Relaxed structures from a DFT study of an adlayer of atomic O on Al/Sc-terminated Al3Sc(111)

They can include metastable forms and reference structures, such as a clean host or a free molecule. Learned potentials proposed many of the starting structures, and made any amorphous part.

A slab (Al48O12Sc16), relaxed in rev-vdW-DF2 with the first 32 atoms held:
76
Lattice="11.5808 0 0 -5.7904 10.0292 0 0 0 22.5" pbc="T T F"
Sc 0 0 6
Al 2.895 0 6
Sc 5.79 0 6
Al 8.686 0 6
Al -1.448 2.507 6
Al 1.448 2.507 6
Al 4.343 2.507 6
Al 7.238 2.507 6
Sc -2.895 5.015 6
Al 0 5.015 6
Sc 2.895 5.015 6
Al 5.79 5.015 6
Al -4.343 7.522 6
Al -1.448 7.522 6
Al 1.448 7.522 6
Al 4.343 7.522 6
Al 1.448 0.836 8.364
Al 4.343 0.836 8.364
Al 7.238 0.836 8.364
Al 10.133 0.836 8.364
Sc 0 3.343 8.364
Al 2.895 3.343 8.364
Sc 5.79 3.343 8.364
Al 8.686 3.343 8.364
Al -1.448 5.85 8.364
Al 1.448 5.85 8.364
Al 4.343 5.85 8.364
Al 7.238 5.85 8.364
Sc -2.895 8.358 8.364
Al 0 8.358 8.364
Sc 2.895 8.358 8.364
Al 5.79 8.358 8.364
Sc 2.917 1.673 10.697
Al 5.795 1.696 10.707
Sc 8.668 1.691 10.715
Al -1.415 4.187 10.719
Al 1.401 4.173 10.725
Al 4.343 4.207 10.707
Al 7.212 4.205 10.719
Sc -0.002 6.709 10.721
Al -1.476 9.172 10.708
Al 1.469 9.192 10.74
Al 0.001 1.714 10.828
Al -2.886 6.712 10.808
Al 2.883 6.703 10.805
Sc 5.786 6.691 10.755
Al -4.343 9.201 10.787
Al 4.335 9.209 10.811
Al 4.338 2.461 13.036
Sc -0.007 10.024 13.036
Al -1.457 2.547 13.148
Al 7.222 2.487 13.136
Sc -2.828 4.941 13.115
Sc 2.808 4.953 13.12
Al 1.501 2.553 13.175
Sc 0.041 0.087 13.329
Al 2.974 0.081 13.298
Al 8.675 0.098 13.396
Al 5.777 5.066 13.36
Al 7.177 7.449 13.38
Al -1.452 7.48 13.406
Al 1.403 7.492 13.401
Al 4.38 7.467 13.359
Al -0.017 4.754 13.64
O 5.751 3.33 13.845
O -2.933 8.379 13.917
O 2.897 8.387 13.907
O 7.231 0.93 14.056
O 1.636 0.969 14.12
O 10.043 0.985 14.131
O 4.329 5.822 14.103
O 7.229 5.801 14.117
O -1.367 5.86 14.134
O 1.334 5.867 14.126
O -0.033 8.32 14.09
O 5.779 8.293 14.136

A slab (Al48O16Sc16), relaxed in rev-vdW-DF2 with the first 32 atoms held:
80
Lattice="11.5808 0 0 -5.7904 10.0292 0 0 0 22.5" pbc="T T F"
Sc 0 0 6
Al 2.895 0 6
Sc 5.79 0 6
Al 8.686 0 6
Al -1.448 2.507 6
Al 1.448 2.507 6
Al 4.343 2.507 6
Al 7.238 2.507 6
Sc -2.895 5.015 6
Al 0 5.015 6
Sc 2.895 5.015 6
Al 5.79 5.015 6
Al -4.343 7.522 6
Al -1.448 7.522 6
Al 1.448 7.522 6
Al 4.343 7.522 6
Al 1.448 0.836 8.364
Al 4.343 0.836 8.364
Al 7.238 0.836 8.364
Al 10.133 0.836 8.364
Sc 0 3.343 8.364
Al 2.895 3.343 8.364
Sc 5.79 3.343 8.364
Al 8.686 3.343 8.364
Al -1.448 5.85 8.364
Al 1.448 5.85 8.364
Al 4.343 5.85 8.364
Al 7.238 5.85 8.364
Sc -2.895 8.358 8.364
Al 0 8.358 8.364
Sc 2.895 8.358 8.364
Al 5.79 8.358 8.364
Al -0.003 1.696 10.747
Sc 2.895 1.672 10.734
Al 5.788 1.696 10.746
Sc 8.686 1.672 10.735
Al -1.436 4.173 10.736
Al 1.425 4.169 10.747
Al 4.353 4.173 10.736
Al 7.216 4.169 10.746
Al -2.898 6.71 10.746
Sc 0 6.686 10.735
Al 2.892 6.711 10.747
Sc 5.79 6.686 10.734
Al -4.332 9.188 10.736
Al -1.47 9.184 10.746
Al 1.459 9.187 10.736
Al 4.32 9.184 10.747
Sc 5.783 0.005 13.178
Sc 11.573 0.005 13.178
Sc 2.888 5.019 13.177
Sc 8.678 5.019 13.178
Al 2.889 0.067 13.316
Al 8.679 0.067 13.32
Al 1.493 2.481 13.305
Al 4.282 2.48 13.318
Al 7.284 2.482 13.304
Al 10.072 2.479 13.32
Al -0.006 5.081 13.32
Al 5.784 5.082 13.318
Al -1.402 7.496 13.306
Al 1.387 7.494 13.319
Al 4.388 7.496 13.305
Al 7.177 7.494 13.317
O -0.008 3.348 13.839
O 5.782 3.348 13.837
O -2.903 8.363 13.836
O 2.887 8.363 13.839
O 1.495 0.874 14.095
O 4.281 0.872 14.1
O 7.285 0.875 14.095
O 10.072 0.871 14.102
O 2.886 3.283 14.095
O 8.676 3.283 14.095
O -1.4 5.888 14.096
O 1.386 5.886 14.102
O 4.39 5.889 14.095
O 7.176 5.886 14.101
O -0.009 8.298 14.096
O 5.781 8.297 14.095

A slab (Al48O16Sc16), relaxed in rev-vdW-DF2 with the first 32 atoms held:
80
Lattice="11.5808 0 0 -5.7904 10.0292 0 0 0 22.5" pbc="T T F"
Sc 0 0 6
Al 2.895 0 6
Sc 5.79 0 6
Al 8.686 0 6
Al -1.448 2.507 6
Al 1.448 2.507 6
Al 4.343 2.507 6
Al 7.238 2.507 6
Sc -2.895 5.015 6
Al 0 5.015 6
Sc 2.895 5.015 6
Al 5.79 5.015 6
Al -4.343 7.522 6
Al -1.448 7.522 6
Al 1.448 7.522 6
Al 4.343 7.522 6
Al 1.448 0.836 8.364
Al 4.343 0.836 8.364
Al 7.238 0.836 8.364
Al 10.133 0.836 8.364
Sc 0 3.343 8.364
Al 2.895 3.343 8.364
Sc 5.79 3.343 8.364
Al 8.686 3.343 8.364
Al -1.448 5.85 8.364
Al 1.448 5.85 8.364
Al 4.343 5.85 8.364
Al 7.238 5.85 8.364
Sc -2.895 8.358 8.364
Al 0 8.358 8.364
Sc 2.895 8.358 8.364
Al 5.79 8.358 8.364
Al -0.004 1.702 10.675
Al 5.785 1.702 10.675
Al -1.415 4.159 10.714
Al 1.397 4.158 10.725
Al 4.375 4.159 10.715
Al 7.187 4.159 10.724
Al -2.904 6.74 10.717
Al 2.886 6.74 10.717
Al -4.331 9.185 10.697
Al -1.48 9.178 10.716
Al 1.459 9.185 10.696
Al 4.31 9.178 10.715
Sc 2.887 1.666 10.766
Sc 8.678 1.666 10.768
Sc -0.009 6.697 11.008
Sc 5.781 6.696 11.008
Sc -2.896 5.133 13.057
Sc 2.895 5.132 13.058
Sc -0.001 9.97 13.065
Sc 5.791 9.97 13.065
Al -1.413 2.604 13.189
Al 1.42 2.601 13.201
Al 4.369 2.601 13.203
Al 7.203 2.606 13.187
Al -2.892 9.936 13.225
Al 2.899 9.926 13.209
O 8.686 1.665 13.622
O 2.895 1.666 13.669
Al -0.001 5.15 13.734
Al 5.79 5.15 13.735
Al -1.364 7.458 13.792
Al 1.361 7.455 13.794
Al 4.426 7.458 13.794
Al 7.152 7.456 13.793
O -0.002 1.777 13.872
O 5.791 1.777 13.872
O -1.42 4.143 14.066
O 1.418 4.145 14.073
O 4.372 4.145 14.07
O 7.209 4.143 14.07
O -4.26 9.192 14.091
O -1.528 9.194 14.101
O 1.532 9.193 14.086
O 4.261 9.195 14.097
O -2.897 6.745 14.297
O 2.894 6.745 14.298
O -0.002 6.695 14.734
O 5.789 6.696 14.734

A slab (Al48O16Sc16), relaxed in rev-vdW-DF2 with the first 32 atoms held:
80
Lattice="11.5808 0 0 -5.7904 10.0292 0 0 0 22.5" pbc="T T F"
Sc 0 0 6
Al 2.895 0 6
Sc 5.79 0 6
Al 8.686 0 6
Al -1.448 2.507 6
Al 1.448 2.507 6
Al 4.343 2.507 6
Al 7.238 2.507 6
Sc -2.895 5.015 6
Al 0 5.015 6
Sc 2.895 5.015 6
Al 5.79 5.015 6
Al -4.343 7.522 6
Al -1.448 7.522 6
Al 1.448 7.522 6
Al 4.343 7.522 6
Al 1.448 0.836 8.364
Al 4.343 0.836 8.364
Al 7.238 0.836 8.364
Al 10.133 0.836 8.364
Sc 0 3.343 8.364
Al 2.895 3.343 8.364
Sc 5.79 3.343 8.364
Al 8.686 3.343 8.364
Al -1.448 5.85 8.364
Al 1.448 5.85 8.364
Al 4.343 5.85 8.364
Al 7.238 5.85 8.364
Sc -2.895 8.358 8.364
Al 0 8.358 8.364
Sc 2.895 8.358 8.364
Al 5.79 8.358 8.364
Al -0.006 1.703 10.699
Al 5.785 1.704 10.699
Al -1.431 4.17 10.688
Al 1.417 4.168 10.699
Al 4.359 4.17 10.688
Al 7.207 4.168 10.699
Al -2.901 6.718 10.699
Al 2.89 6.718 10.699
Al -4.326 9.184 10.689
Al -1.478 9.182 10.698
Al 1.464 9.184 10.688
Al 4.312 9.182 10.699
Sc 2.89 1.675 10.879
Sc 8.68 1.675 10.879
Sc -0.005 6.689 10.88
Sc 5.785 6.689 10.881
Sc 5.787 0.002 13.032
Sc 11.577 0.002 13.032
Sc 2.892 5.018 13.032
Sc 8.681 5.017 13.032
Al 2.891 0.085 13.559
Al 8.682 0.086 13.559
Al 1.514 2.469 13.555
Al 4.267 2.468 13.558
Al 7.305 2.469 13.556
Al 10.057 2.468 13.558
Al -0.004 5.1 13.559
Al 5.787 5.101 13.561
Al -1.381 7.483 13.555
Al 1.372 7.482 13.561
Al 4.41 7.483 13.559
Al 7.162 7.482 13.563
O -0.004 1.732 14.075
O 5.786 1.732 14.075
O -1.401 4.152 14.072
O 1.393 4.153 14.075
O 4.389 4.152 14.073
O 7.184 4.153 14.077
O -2.899 6.746 14.077
O 2.891 6.746 14.078
O -4.297 9.167 14.074
O -1.502 9.167 14.075
O 1.494 9.167 14.073
O 4.289 9.167 14.076
O 2.89 1.675 14.443
O 8.681 1.675 14.443
O -0.005 6.689 14.444
O 5.785 6.689 14.448

A slab (Al48O16Sc16), relaxed in rev-vdW-DF2 with the first 32 atoms held:
80
Lattice="11.5808 0 0 -5.7904 10.0292 0 0 0 22.5" pbc="T T F"
Sc 0 0 6
Al 2.895 0 6
Sc 5.79 0 6
Al 8.686 0 6
Al -1.448 2.507 6
Al 1.448 2.507 6
Al 4.343 2.507 6
Al 7.238 2.507 6
Sc -2.895 5.015 6
Al 0 5.015 6
Sc 2.895 5.015 6
Al 5.79 5.015 6
Al -4.343 7.522 6
Al -1.448 7.522 6
Al 1.448 7.522 6
Al 4.343 7.522 6
Al 1.448 0.836 8.364
Al 4.343 0.836 8.364
Al 7.238 0.836 8.364
Al 10.133 0.836 8.364
Sc 0 3.343 8.364
Al 2.895 3.343 8.364
Sc 5.79 3.343 8.364
Al 8.686 3.343 8.364
Al -1.448 5.85 8.364
Al 1.448 5.85 8.364
Al 4.343 5.85 8.364
Al 7.238 5.85 8.364
Sc -2.895 8.358 8.364
Al 0 8.358 8.364
Sc 2.895 8.358 8.364
Al 5.79 8.358 8.364
Al -0.007 1.704 10.704
Al 5.782 1.723 10.717
Al -1.437 4.173 10.689
Al 1.417 4.168 10.704
Al 4.361 4.166 10.685
Al 7.204 4.161 10.695
Al -2.897 6.724 10.694
Al 2.884 6.721 10.694
Al -4.323 9.184 10.685
Al -1.497 9.174 10.718
Al 1.476 9.177 10.711
Al 4.307 9.185 10.695
Sc 5.78 6.692 10.779
Sc 8.683 1.679 10.925
Sc -0.008 6.684 10.927
Sc 2.882 1.679 10.955
Sc 5.772 0.01 13.044
Sc 0 0.074 13.044
Sc -2.845 4.987 13.042
Sc 2.832 4.979 13.045
Al 4.24 7.582 13.145
Al 5.782 4.905 13.151
Al -4.251 7.586 13.151
O 5.786 6.69 13.482
Al 8.658 0.106 13.622
Al 7.305 2.444 13.628
Al -1.358 7.497 13.631
Al 1.342 7.494 13.622
Al 2.908 0.116 13.675
Al 4.249 2.439 13.671
Al 1.526 2.463 13.697
Al 10.05 2.465 13.658
Al -0.003 5.11 13.659
O 4.412 4.174 14.005
O 7.157 4.173 13.996
O -2.93 6.761 13.996
O 2.915 6.761 13.99
O -4.304 9.138 14.006
O 4.289 9.14 13.99
O 1.48 9.175 14.135
O -0.009 1.733 14.18
O 5.785 1.723 14.16
O -1.402 4.154 14.162
O 1.391 4.157 14.181
O -1.495 9.174 14.163
O 2.887 1.678 14.622
O 8.678 1.676 14.552
O -0.006 6.692 14.555

A slab (Al48O17Sc16), relaxed in rev-vdW-DF2 with the first 32 atoms held:
81
Lattice="11.5808 0 0 -5.7904 10.0292 0 0 0 22.5" pbc="T T F"
Sc 0 0 6
Al 2.895 0 6
Sc 5.79 0 6
Al 8.686 0 6
Al -1.448 2.507 6
Al 1.448 2.507 6
Al 4.343 2.507 6
Al 7.238 2.507 6
Sc -2.895 5.015 6
Al 0 5.015 6
Sc 2.895 5.015 6
Al 5.79 5.015 6
Al -4.343 7.522 6
Al -1.448 7.522 6
Al 1.448 7.522 6
Al 4.343 7.522 6
Al 1.448 0.836 8.364
Al 4.343 0.836 8.364
Al 7.238 0.836 8.364
Al 10.133 0.836 8.364
Sc 0 3.343 8.364
Al 2.895 3.343 8.364
Sc 5.79 3.343 8.364
Al 8.686 3.343 8.364
Al -1.448 5.85 8.364
Al 1.448 5.85 8.364
Al 4.343 5.85 8.364
Al 7.238 5.85 8.364
Sc -2.895 8.358 8.364
Al 0 8.358 8.364
Sc 2.895 8.358 8.364
Al 5.79 8.358 8.364
Al 5.815 1.649 10.628
Sc 2.857 1.65 10.714
Al -0.027 1.693 10.724
Al 4.375 4.181 10.744
Sc 0.008 6.691 10.726
Sc 5.812 6.732 10.693
Al -4.335 9.198 10.703
Al -1.472 9.196 10.749
Al 1.473 9.187 10.734
Al 4.313 9.195 10.73
Sc 8.667 1.675 10.782
Al -1.455 4.17 10.77
Al 1.431 4.156 10.78
Al 7.169 4.16 10.846
Al -2.897 6.707 10.762
Al 2.917 6.663 10.767
O 4.48 3.713 12.563
Sc 0.004 0.001 13.115
Sc 5.813 0.093 13.076
Sc 2.881 4.978 13.232
Sc 8.661 4.992 13.188
Al 8.674 0.041 13.339
Al 2.907 0.056 13.257
Al 10.083 2.504 13.327
Al -1.401 7.526 13.265
Al 1.379 7.501 13.32
Al 4.387 7.469 13.291
Al 7.204 7.471 13.313
Al 5.779 4.905 13.443
Al -0.019 5.12 13.353
Al 1.47 2.531 13.473
Al 7.309 2.519 13.837
O 2.899 8.34 13.842
O -2.899 8.38 13.836
O -0.035 3.388 13.897
O 4.269 0.959 14.02
O 5.791 8.287 14.036
O -0.016 8.379 14.021
O 1.525 0.861 14.061
O 10.084 0.869 14.063
Al 4.327 2.69 14.086
O -1.428 5.935 14.084
O 1.374 5.912 14.142
O 4.413 5.886 14.096
O 7.156 5.874 14.103
O 7.3 0.807 14.222
O 8.797 3.314 14.282
O 2.739 3.325 14.449
O 5.907 3.361 14.543

A slab (Al48O17Sc16), relaxed in rev-vdW-DF2 with the first 32 atoms held:
81
Lattice="11.5808 0 0 -5.7904 10.0292 0 0 0 22.5" pbc="T T F"
Sc 0 0 6
Al 2.895 0 6
Sc 5.79 0 6
Al 8.686 0 6
Al -1.448 2.507 6
Al 1.448 2.507 6
Al 4.343 2.507 6
Al 7.238 2.507 6
Sc -2.895 5.015 6
Al 0 5.015 6
Sc 2.895 5.015 6
Al 5.79 5.015 6
Al -4.343 7.522 6
Al -1.448 7.522 6
Al 1.448 7.522 6
Al 4.343 7.522 6
Al 1.448 0.836 8.364
Al 4.343 0.836 8.364
Al 7.238 0.836 8.364
Al 10.133 0.836 8.364
Sc 0 3.343 8.364
Al 2.895 3.343 8.364
Sc 5.79 3.343 8.364
Al 8.686 3.343 8.364
Al -1.448 5.85 8.364
Al 1.448 5.85 8.364
Al 4.343 5.85 8.364
Al 7.238 5.85 8.364
Sc -2.895 8.358 8.364
Al 0 8.358 8.364
Sc 2.895 8.358 8.364
Al 5.79 8.358 8.364
Al 5.869 1.614 10.623
Al 1.31 4.189 10.718
Al 4.425 4.197 10.661
Sc -0.02 6.718 10.721
Al 2.897 6.663 10.747
Sc 5.806 6.701 10.74
Al -4.326 9.215 10.735
Al -1.488 9.214 10.738
Al 1.483 9.169 10.718
Al 4.319 9.177 10.742
Al 0 1.703 10.763
Sc 2.897 1.738 10.794
Sc 8.698 1.655 10.763
Al -1.456 4.177 10.764
Al 7.195 4.15 10.824
Al -2.902 6.705 10.768
O 3.97 3.183 12.165
Sc 2.873 4.889 13.05
Sc -0.002 10.025 13.086
Sc 8.69 5.005 13.237
Sc 5.769 10.006 13.154
Al 8.671 0.03 13.348
Al 10.036 2.453 13.35
Al -0.016 5.037 13.347
Al 1.417 7.443 13.311
Al 4.38 7.427 13.286
Al -1.399 7.485 13.29
Al 7.172 7.469 13.322
Al -2.928 10.026 13.28
Al 7.277 2.484 13.358
Al 5.848 5.067 13.354
Al 1.391 2.506 13.68
O 2.901 8.322 13.846
Al 4.273 2.611 13.865
O -2.9 8.332 13.86
O 4.243 0.885 13.999
O -0.12 3.348 14.025
O 4.359 5.785 14.022
O 0.014 8.294 14.039
O 1.51 0.812 14.134
O 7.256 0.846 14.093
O 10.071 0.835 14.122
O 5.847 3.367 14.059
O 1.408 5.824 14.057
O -1.379 5.899 14.113
O 5.757 8.269 14.08
O 8.667 3.265 14.156
O 7.202 5.893 14.169
O 2.767 3.311 14.423
